Relaxed structures: Im-3m Nb(110) on R-3m NaInSe2(10-14)

9 cells of Nb(110) on 2 of NaInSe2(10-14), with [1-12] along [1-210]; the film is strained by −1.4% and −3.2% in the plane and +3.9% along its normal. The learned potential PET-MAD placed the film on the substrate, for up to three pairs of terminations. DFT then relaxed up to 6 Å on each side of the interface, with the rest of the substrate held and the rest of the film rigid, and the same atoms of each slab alone.

The interface (In16Na16Nb45Se32), relaxed in r2SCAN+rVV10:
109
Lattice="7.959 0 0 0 8.2879 0 0 0 46.08" pbc="T T F"
Se 0.006 5.413 6.758
Se 3.986 5.413 6.758
Na 1.995 3.137 6.971
Na 5.975 3.137 6.971
Se 3.978 0.827 7.086
Se 7.958 0.827 7.086
In 1.994 7.156 7.255
In 5.974 7.156 7.255
In 0 0.967 9.849
In 3.98 0.967 9.849
Na 0 5.081 9.79
Na 3.98 5.081 9.79
Se 1.989 7.309 9.905
Se 5.969 7.309 9.905
Se 1.99 2.865 9.955
Se 5.97 2.865 9.955
Se 0 0.954 12.637
Se 3.98 0.954 12.637
In 1.99 2.878 12.736
In 5.969 2.878 12.736
Na 1.99 7.022 12.736
Na 5.969 7.022 12.736
Se 0 4.801 12.835
Se 3.98 4.801 12.835
Se 1.99 2.865 15.505
Se 5.969 2.865 15.505
Na 0 0.645 15.604
Na 3.98 0.645 15.604
In 0 4.789 15.604
In 3.98 4.789 15.604
Se 1.99 6.712 15.703
Se 5.969 6.712 15.703
Se 0 4.776 18.373
Se 3.98 4.776 18.373
Na 1.99 2.556 18.472
Na 5.969 2.556 18.472
In 1.99 6.699 18.472
In 5.969 6.699 18.472
Se 0 0.335 18.571
Se 3.98 0.335 18.571
Se 1.99 6.687 21.241
Se 5.969 6.687 21.241
In 0 0.322 21.34
In 3.98 0.322 21.34
Na 0 4.466 21.34
Na 3.98 4.466 21.34
Se 1.99 2.246 21.439
Se 5.969 2.246 21.439
Se 4.044 0.143 24.048
Se 7.886 0.155 24.102
In 5.946 2.132 24.151
Na 1.923 6.291 24.235
Na 5.993 6.365 24.237
In 1.989 2.183 24.318
Se 4.058 4.279 24.48
Se 7.797 4.184 24.677
Na 3.713 0.038 26.729
Na 0.205 0.394 26.895
In 4.211 4.484 27.062
In 7.764 4.218 27.282
Se 1.991 6.266 27.518
Se 6.041 6.675 27.641
Se 2.286 2.442 27.752
Se 5.631 1.692 27.886
Nb 4.101 6.194 29.587
Nb 4.153 3.45 29.712
Nb 1.505 4.439 29.667
Nb 6.793 5.309 29.831
Nb 6.74 8.101 29.79
Nb 4.063 0.676 29.869
Nb 6.867 2.603 29.912
Nb 1.418 7.226 29.866
Nb 1.397 1.567 29.964
Nb 2.786 5.31 32.135
Nb 5.43 1.629 32.192
Nb 2.801 2.563 32.187
Nb 0.175 3.491 32.228
Nb 5.439 4.394 32.169
Nb 0.122 6.221 32.197
Nb 5.427 7.129 32.161
Nb 2.783 8.06 32.216
Nb 0.107 0.686 32.268
Nb 4.108 0.705 34.605
Nb 1.455 1.626 34.605
Nb 6.761 2.547 34.605
Nb 4.108 3.468 34.605
Nb 1.455 4.389 34.605
Nb 6.761 5.31 34.605
Nb 4.108 6.231 34.605
Nb 1.455 7.151 34.605
Nb 6.761 8.072 34.605
Nb 0.127 0.707 37.026
Nb 5.433 1.628 37.026
Nb 2.78 2.549 37.026
Nb 0.127 3.47 37.026
Nb 5.433 4.39 37.026
Nb 2.78 5.311 37.026
Nb 0.127 6.232 37.026
Nb 5.433 7.153 37.026
Nb 2.78 8.074 37.026
Nb 4.105 0.703 39.322
Nb 1.452 1.624 39.322
Nb 6.758 2.545 39.322
Nb 4.105 3.466 39.322
Nb 1.452 4.387 39.322
Nb 6.758 5.308 39.322
Nb 4.105 6.228 39.322
Nb 1.452 7.149 39.322
Nb 6.758 8.07 39.322

The strained slab of Im-3m Nb(110) alone (Nb45), relaxed in r2SCAN+rVV10:
45
Lattice="7.959 0 0 0 8.2879 0 0 0 23.04" pbc="T T F"
Nb 4.078 0.663 6.816
Nb 1.425 1.584 6.816
Nb 6.731 2.504 6.816
Nb 4.078 3.425 6.816
Nb 1.425 4.346 6.816
Nb 6.731 5.267 6.816
Nb 4.078 6.188 6.816
Nb 1.425 7.109 6.816
Nb 6.731 8.03 6.816
Nb 0.1 0.663 9.128
Nb 5.406 1.584 9.128
Nb 2.753 2.505 9.128
Nb 0.1 3.425 9.128
Nb 5.406 4.346 9.128
Nb 2.753 5.267 9.128
Nb 0.1 6.188 9.128
Nb 5.406 7.109 9.128
Nb 2.753 8.03 9.128
Nb 4.08 0.663 11.517
Nb 1.427 1.584 11.517
Nb 6.733 2.505 11.517
Nb 4.08 3.426 11.517
Nb 1.427 4.347 11.517
Nb 6.733 5.268 11.517
Nb 4.08 6.188 11.517
Nb 1.427 7.109 11.517
Nb 6.733 8.03 11.517
Nb 0.099 0.665 13.938
Nb 5.405 1.586 13.938
Nb 2.752 2.506 13.938
Nb 0.099 3.427 13.938
Nb 5.405 4.348 13.938
Nb 2.752 5.269 13.938
Nb 0.099 6.19 13.938
Nb 5.405 7.111 13.938
Nb 2.752 8.032 13.938
Nb 4.077 0.661 16.234
Nb 1.424 1.582 16.234
Nb 6.73 2.503 16.234
Nb 4.077 3.424 16.234
Nb 1.424 4.345 16.234
Nb 6.73 5.265 16.234
Nb 4.077 6.186 16.234
Nb 1.424 7.107 16.234
Nb 6.73 8.028 16.234
